Relaxed structures from a DFT study of MgCp2 adsorbed on α-cristobalite SiO2(101) with 4.9 single silanols per nm²

They can include metastable forms and reference structures, such as a clean host or a free molecule. Learned potentials proposed many of the starting structures, and made any amorphous part.

A slab (C10H26MgO64Si32), relaxed in r2SCAN+rVV10 with the first 40 atoms held:
133
Lattice="12.8567 0 0 -2.0524 12.6918 0 0 0 29" pbc="T T F"
H 7.08 2.814 5
H 3.353 5.987 5
H -0.375 9.16 5
H 8.755 12.333 5
H 1.73 0.184 5.474
H 10.859 3.357 5.474
H 7.132 6.53 5.474
H 3.405 9.703 5.474
O 5.86 1.102 6.332
O 2.133 4.275 6.332
O 11.262 7.448 6.332
O 7.535 10.621 6.332
Si 6.589 2.542 6.355
Si 2.862 5.715 6.355
Si -0.866 8.888 6.355
Si 8.264 12.061 6.355
Si 2.254 0.294 6.843
O 9.267 0.518 6.773
Si 11.383 3.467 6.843
O 5.539 3.691 6.773
Si 7.656 6.64 6.843
O 1.812 6.864 6.773
Si 3.929 9.813 6.843
O 10.941 10.037 6.773
O 0 2.816 6.898
O 9.129 5.989 6.898
O 5.402 9.162 6.898
O 1.675 12.335 6.898
Si 5.232 0.017 7.345
O 2.383 1.84 7.29
Si 1.505 3.19 7.345
O 11.512 5.013 7.29
Si 10.634 6.363 7.345
O 7.785 8.186 7.29
Si 6.907 9.536 7.345
O 4.058 11.358 7.29
O 7.806 2.577 7.414
O 4.078 5.75 7.414
O 0.351 8.923 7.414
O 9.48 12.096 7.414
Si 9.107 1.722 7.84
Si 5.373 4.889 7.849
O 10.408 2.677 7.866
O 6.681 5.841 7.866
Si 1.653 8.067 7.855
O 2.955 9.022 7.863
Si 10.778 11.237 7.851
O -0.774 12.19 7.864
O 5.289 0.658 8.82
O 1.531 3.825 8.829
O 10.665 6.96 8.844
O 6.895 10.182 8.832
O 8.915 1.126 9.324
O 5.141 4.292 9.331
O 10.568 10.659 9.345
O 1.483 7.519 9.365
O 1.83 11.612 10.184
Si 4.64 0.348 10.257
O 0.169 2.124 10.275
Si 0.926 3.556 10.299
O 9.275 5.298 10.348
Si 10.069 6.708 10.32
O 5.639 8.389 10.253
Si 6.327 9.85 10.304
O 3.596 1.516 10.624
O -0.097 4.742 10.684
O 9.053 7.912 10.668
Si 9.462 1.295 10.832
Si 5.698 4.422 10.844
O 5.235 10.955 10.78
O 7.175 3.773 10.936
Si 2.014 7.688 10.889
Si -1.733 10.83 10.857
O 10.933 0.67 11.007
O -0.258 10.191 10.984
O 3.49 7.066 11.062
O 9.554 2.841 11.283
O 5.838 5.967 11.281
O 2.123 9.242 11.337
Si 1.262 10.607 11.326
O -1.592 12.387 11.264
O 5.821 0.356 11.365
Si 12.458 1.06 11.361
O 2.121 3.558 11.388
Si 8.677 4.198 11.367
O 11.249 6.729 11.42
Si 5.041 7.368 11.371
O 7.531 9.931 11.376
O 8.439 0.473 11.772
Si 3.403 2.651 11.765
O 4.708 3.608 11.832
Si -0.272 5.895 11.818
O 0.992 6.896 11.848
Si 8.832 9.066 11.781
Si 5.091 12.22 11.769
O 10.118 10.043 11.85
O 1.388 11.419 12.732
O 5.212 8.032 12.842
O 12.517 1.697 12.853
O 8.768 4.838 12.859
H 6.834 2.338 13.027
H 3.272 0.975 13.22
H 0.53 1.864 13.234
O 3.096 1.925 13.187
H 6.111 8.086 13.192
O 8.459 8.406 13.221
O -0.391 5.272 13.303
O 4.909 11.757 13.341
H 11.814 4.582 13.448
H 8.933 7.613 13.488
H 1.894 11.054 13.476
H 8.446 4.269 13.573
H 4.621 10.85 13.603
H 9.239 1.653 14.075
C 7.074 2.229 14.074
H 3.041 9.034 14.331
C 8.334 1.867 14.627
H 5.121 2.683 15.046
C 3.373 9.799 15.02
Mg 6.814 0.132 15.079
C 6.158 2.398 15.146
H 5.489 9.217 15.37
H 1.53 11.001 15.426
C 4.665 9.886 15.574
C 2.592 10.841 15.567
C 8.189 1.816 16.036
C 6.851 2.146 16.354
C 4.696 10.977 16.471
C 3.395 11.574 16.466
H 8.972 1.582 16.743
H 3.048 12.344 17.142
H 5.498 11.214 17.159
H 6.431 2.197 17.347

A slab (C10H26MgO64Si32), relaxed in r2SCAN+rVV10 with the first 40 atoms held:
133
Lattice="12.8567 0 0 -2.0524 12.6918 0 0 0 29" pbc="T T F"
H 7.08 2.814 5
H 3.353 5.987 5
H -0.375 9.16 5
H 8.755 12.333 5
H 1.73 0.184 5.474
H 10.859 3.357 5.474
H 7.132 6.53 5.474
H 3.405 9.703 5.474
O 5.86 1.102 6.332
O 2.133 4.275 6.332
O 11.262 7.448 6.332
O 7.535 10.621 6.332
Si 6.589 2.542 6.355
Si 2.862 5.715 6.355
Si -0.866 8.888 6.355
Si 8.264 12.061 6.355
Si 2.254 0.294 6.843
O 9.267 0.518 6.773
Si 11.383 3.467 6.843
O 5.539 3.691 6.773
Si 7.656 6.64 6.843
O 1.812 6.864 6.773
Si 3.929 9.813 6.843
O 10.941 10.037 6.773
O 0 2.816 6.898
O 9.129 5.989 6.898
O 5.402 9.162 6.898
O 1.675 12.335 6.898
Si 5.232 0.017 7.345
O 2.383 1.84 7.29
Si 1.505 3.19 7.345
O 11.512 5.013 7.29
Si 10.634 6.363 7.345
O 7.785 8.186 7.29
Si 6.907 9.536 7.345
O 4.058 11.358 7.29
O 7.806 2.577 7.414
O 4.078 5.75 7.414
O 0.351 8.923 7.414
O 9.48 12.096 7.414
Si 9.106 1.723 7.837
O 10.41 2.674 7.866
Si 5.381 4.894 7.853
O 6.681 5.85 7.862
Si 1.651 8.066 7.858
O 2.954 9.02 7.863
Si 10.773 11.236 7.851
O -0.775 12.186 7.866
O 5.258 0.614 8.848
O 1.531 3.781 8.848
O 10.67 7.007 8.822
O 6.939 10.183 8.821
O 8.885 1.138 9.319
O 10.509 10.67 9.34
O 5.219 4.327 9.356
O 1.469 7.514 9.367
O 9.259 5.294 10.217
O 5.507 8.474 10.2
Si 4.589 0.362 10.296
O 0.118 2.111 10.323
Si 0.907 3.526 10.314
Si 10.02 6.722 10.264
Si 6.285 9.89 10.258
O 1.698 11.67 10.259
O -0.109 4.739 10.644
O 8.971 7.896 10.621
O 5.25 11.075 10.628
O 3.624 1.602 10.652
Si 9.415 1.336 10.828
Si 5.713 4.531 10.887
Si 1.943 7.706 10.908
Si 11.033 10.806 10.864
O 10.858 0.643 11.004
O -0.357 10.154 10.965
O 7.187 3.914 11.127
O 3.426 7.11 11.129
O 9.577 2.887 11.235
O 5.813 6.093 11.283
O 2.029 9.264 11.335
O -1.688 12.352 11.323
O 5.739 0.29 11.44
Si 12.383 1.044 11.388
O 2.07 3.538 11.434
Si 8.742 4.265 11.362
O 11.182 6.737 11.387
Si 4.975 7.47 11.366
O 7.442 9.907 11.384
Si 1.141 10.612 11.363
Si 5.077 12.229 11.74
O 8.326 0.613 11.776
Si 3.419 2.725 11.812
O 4.676 3.746 11.837
Si -0.353 5.882 11.765
O 0.914 6.881 11.844
Si 8.743 9.024 11.76
O 10.022 10.004 11.841
O 12.509 1.752 12.841
O 8.98 4.935 12.829
O 5.2 8.205 12.807
O 1.251 11.245 12.85
H 0.879 12.118 13.015
H 8.129 11.942 13.144
O 3.213 2.02 13.248
H 9.894 4.916 13.151
O -0.723 5.191 13.193
H 6.1 8.15 13.161
O 8.36 8.317 13.176
O 5.118 11.554 13.241
H 6.229 2.107 13.293
H 4.989 10.597 13.298
H -0.245 4.39 13.435
H 8.752 7.458 13.37
H 12.166 1.27 13.606
H 3.973 1.941 13.848
H 10.282 1.734 14.22
C 7.997 12.196 14.185
H 2.867 12.62 14.247
C 6.23 1.744 14.311
C 5.52 0.62 14.819
C 10.134 0.803 14.753
Mg 7.86 0.125 14.962
H 7.554 10.221 15.107
C 7.658 11.292 15.216
H 7.576 3.201 15.324
C 6.944 2.327 15.389
C 9.873 0.689 16.141
C 5.827 0.498 16.194
C 7.547 12.027 16.425
C 6.696 1.56 16.544
H 9.845 1.504 16.848
H 3.38 12.441 16.865
H 7.32 11.616 17.398
H 7.107 1.741 17.526

A slab (C10H26MgO64Si32), relaxed in r2SCAN+rVV10 with the first 40 atoms held:
133
Lattice="12.8567 0 0 -2.0524 12.6918 0 0 0 29" pbc="T T F"
H 7.08 2.814 5
H 3.353 5.987 5
H -0.375 9.16 5
H 8.755 12.333 5
H 1.73 0.184 5.474
H 10.859 3.357 5.474
H 7.132 6.53 5.474
H 3.405 9.703 5.474
O 5.86 1.102 6.332
O 2.133 4.275 6.332
O 11.262 7.448 6.332
O 7.535 10.621 6.332
Si 6.589 2.542 6.355
Si 2.862 5.715 6.355
Si -0.866 8.888 6.355
Si 8.264 12.061 6.355
Si 2.254 0.294 6.843
O 9.267 0.518 6.773
Si 11.383 3.467 6.843
O 5.539 3.691 6.773
Si 7.656 6.64 6.843
O 1.812 6.864 6.773
Si 3.929 9.813 6.843
O 10.941 10.037 6.773
O 0 2.816 6.898
O 9.129 5.989 6.898
O 5.402 9.162 6.898
O 1.675 12.335 6.898
Si 5.232 0.017 7.345
O 2.383 1.84 7.29
Si 1.505 3.19 7.345
O 11.512 5.013 7.29
Si 10.634 6.363 7.345
O 7.785 8.186 7.29
Si 6.907 9.536 7.345
O 4.058 11.358 7.29
O 7.806 2.577 7.414
O 4.078 5.75 7.414
O 0.351 8.923 7.414
O 9.48 12.096 7.414
Si 9.102 1.72 7.846
O 10.409 2.669 7.867
Si 5.38 4.893 7.852
O 6.681 5.849 7.863
Si 1.651 8.064 7.855
O 2.953 9.02 7.863
Si 10.777 11.238 7.853
O -0.774 12.19 7.865
O 5.239 0.64 8.836
O 1.539 3.808 8.834
O 10.67 7.005 8.823
O 6.942 10.182 8.821
O 8.858 1.151 9.336
O 5.208 4.325 9.354
O 1.468 7.488 9.354
O 10.562 10.674 9.352
O 9.278 5.274 10.215
O 5.484 8.495 10.201
Si 4.598 0.407 10.298
O 0.14 2.123 10.288
Si 0.906 3.55 10.292
Si 10.018 6.713 10.262
Si 6.27 9.909 10.254
O 1.755 11.685 10.298
O -0.128 4.751 10.618
O 8.958 7.881 10.613
O 5.25 11.103 10.613
O 3.602 1.626 10.653
Si 9.392 1.318 10.851
Si 5.705 4.539 10.883
Si 1.946 7.691 10.89
Si 11.051 10.84 10.887
O 10.864 0.677 10.972
O 7.178 3.926 11.117
O 3.425 7.089 11.128
O -0.332 10.219 11.075
O 9.534 2.867 11.285
O 5.821 6.107 11.26
O 2.051 9.254 11.276
O -1.706 12.388 11.335
O 5.78 0.402 11.405
Si 12.377 1.086 11.367
O 2.065 3.587 11.415
Si 8.73 4.264 11.366
O 11.177 6.748 11.389
Si 4.969 7.472 11.356
O 7.434 9.902 11.382
Si 1.196 10.621 11.392
Si 8.743 9.021 11.741
O 8.371 0.528 11.828
Si 3.409 2.762 11.802
O 4.667 3.772 11.844
Si -0.358 5.884 11.752
O 0.907 6.886 11.836
O 10.021 10.005 11.822
Si 5.041 12.227 11.762
O 12.521 1.851 12.797
O 8.963 4.97 12.821
O 5.201 8.191 12.806
O 1.282 11.254 12.883
H 9.874 4.94 13.148
H 6.109 8.142 13.139
H 8.198 11.691 13.052
O -0.711 5.166 13.172
O 8.394 8.321 13.174
H 4.954 10.563 13.25
H 2.152 11.481 13.229
O 4.781 11.511 13.199
O 3.291 2.119 13.28
H -0.318 4.298 13.324
H 8.718 7.423 13.307
H 2.56 1.516 13.442
H 12.065 1.452 13.553
C 8.631 12.146 13.929
H 9.304 1.167 14.307
H 10.412 10.869 14.345
C 10.186 0.611 14.589
C 9.797 11.715 14.615
H 5.938 9.321 15.298
C 11.047 0.891 15.683
C 10.018 12.601 15.7
Mg 7.965 11.48 16.024
C 6.365 9.804 16.165
H 10.937 1.706 16.385
H -2.025 12.545 16.408
H 4.979 11.517 16.508
H 8.123 8.515 16.637
C 5.852 10.957 16.811
C 7.513 9.373 16.877
C 6.684 11.24 17.925
C 7.711 10.26 17.966
H 6.549 12.049 18.629
H 8.495 10.192 18.707

A slab (C10H26MgO64Si32), relaxed in r2SCAN+rVV10 with the first 40 atoms held:
133
Lattice="12.8567 0 0 -2.0524 12.6918 0 0 0 29" pbc="T T F"
H 7.08 2.814 5
H 3.353 5.987 5
H -0.375 9.16 5
H 8.755 12.333 5
H 1.73 0.184 5.474
H 10.859 3.357 5.474
H 7.132 6.53 5.474
H 3.405 9.703 5.474
O 5.86 1.102 6.332
O 2.133 4.275 6.332
O 11.262 7.448 6.332
O 7.535 10.621 6.332
Si 6.589 2.542 6.355
Si 2.862 5.715 6.355
Si -0.866 8.888 6.355
Si 8.264 12.061 6.355
Si 2.254 0.294 6.843
O 9.267 0.518 6.773
Si 11.383 3.467 6.843
O 5.539 3.691 6.773
Si 7.656 6.64 6.843
O 1.812 6.864 6.773
Si 3.929 9.813 6.843
O 10.941 10.037 6.773
O 0 2.816 6.898
O 9.129 5.989 6.898
O 5.402 9.162 6.898
O 1.675 12.335 6.898
Si 5.232 0.017 7.345
O 2.383 1.84 7.29
Si 1.505 3.19 7.345
O 11.512 5.013 7.29
Si 10.634 6.363 7.345
O 7.785 8.186 7.29
Si 6.907 9.536 7.345
O 4.058 11.358 7.29
O 7.806 2.577 7.414
O 4.078 5.75 7.414
O 0.351 8.923 7.414
O 9.48 12.096 7.414
Si 1.647 8.066 7.846
Si 9.105 1.718 7.855
O 10.408 2.674 7.864
Si 5.376 4.892 7.854
O 6.681 5.845 7.865
O 2.955 9.014 7.866
Si 10.782 11.239 7.852
O -0.774 12.195 7.862
O 5.267 0.658 8.823
O 1.54 3.836 8.821
O 10.64 6.988 8.834
O 6.94 10.15 8.836
O 1.399 7.496 9.335
O 8.921 1.141 9.354
O 5.163 4.331 9.355
O 10.612 10.672 9.354
O 0.08 2.149 10.2
O 1.822 11.619 10.218
Si 4.615 0.367 10.263
Si 0.866 3.563 10.253
O 9.207 5.337 10.291
Si 9.996 6.753 10.295
O 5.538 8.468 10.293
Si 6.306 9.894 10.294
O 3.555 1.535 10.615
O -0.155 4.757 10.608
O 5.274 11.096 10.618
O 8.997 7.969 10.652
Si 9.399 1.344 10.891
Si 5.647 4.497 10.892
Si 1.932 7.661 10.851
Si -1.751 10.886 10.883
O 3.404 7.018 10.97
O 10.878 0.743 11.129
O 7.122 3.88 11.086
O -0.278 10.273 11.121
O 9.503 2.908 11.276
O 5.743 6.045 11.344
O 2.076 9.21 11.285
O -1.635 12.453 11.261
O 5.775 0.402 11.39
Si 12.423 1.127 11.356
O 2.029 3.557 11.381
Si 8.653 4.278 11.392
O 11.177 6.75 11.401
Si 4.914 7.432 11.372
O 7.465 9.93 11.418
Si 1.275 10.609 11.368
Si 3.338 2.676 11.741
O 8.361 0.539 11.837
O 4.616 3.66 11.823
Si -0.368 5.88 11.757
O 0.911 6.871 11.827
Si 8.81 9.105 11.802
O 10.065 10.119 11.841
Si 5.043 12.229 11.753
O -0.199 1.846 12.806
O 5.044 8.198 12.802
O 1.511 11.312 12.823
O 8.757 4.918 12.879
H 0.709 1.793 13.138
H 2.756 5.347 13.056
H 2.423 11.286 13.146
O 2.986 1.977 13.174
H 9.636 5.11 13.224
O -0.641 5.162 13.191
O 4.689 11.51 13.172
H 3.316 1.082 13.313
H -0.434 4.221 13.254
O 8.703 8.461 13.28
H 5.083 10.643 13.325
H 8.021 7.8 13.429
H 4.566 7.81 13.551
C 3.186 5.796 13.937
H 1.856 7.557 14.274
H 4.915 4.466 14.399
C 4.323 5.333 14.65
C 2.715 6.975 14.577
H 0.467 2.977 15.314
C 4.553 6.221 15.731
C 3.564 7.237 15.686
Mg 2.456 5.177 16.028
C 0.841 3.517 16.172
H -0.554 5.25 16.315
H 3.467 8.061 16.377
H 5.352 6.145 16.454
C 0.293 4.708 16.71
H 2.557 2.257 16.839
C 1.939 3.131 16.982
C 1.053 5.061 17.855
C 2.071 4.085 18.023
H 0.878 5.912 18.495
H 2.804 4.064 18.816

The free adsorbate (C10H10Mg), relaxed in r2SCAN+rVV10:
21
C10H10Mg
Mg 0.001 0.001 0.009
C -1.326 -1.398 1.303
C 0.013 -1.852 1.408
C 0.435 -2.277 0.123
C -0.644 -2.086 -0.777
C -1.732 -1.543 -0.048
H -1.934 -1.023 2.112
H 0.604 -1.883 2.312
H 1.402 -2.687 -0.125
H -0.642 -2.324 -1.83
H -2.704 -1.295 -0.448
C 1.637 1.631 0.262
C 1.499 1.368 -1.124
C 0.188 1.745 -1.513
C -0.483 2.241 -0.367
C 0.412 2.171 0.73
H 2.524 1.464 0.855
H 2.262 0.963 -1.772
H -0.221 1.677 -2.51
H -1.494 2.619 -0.338
H 0.203 2.487 1.741
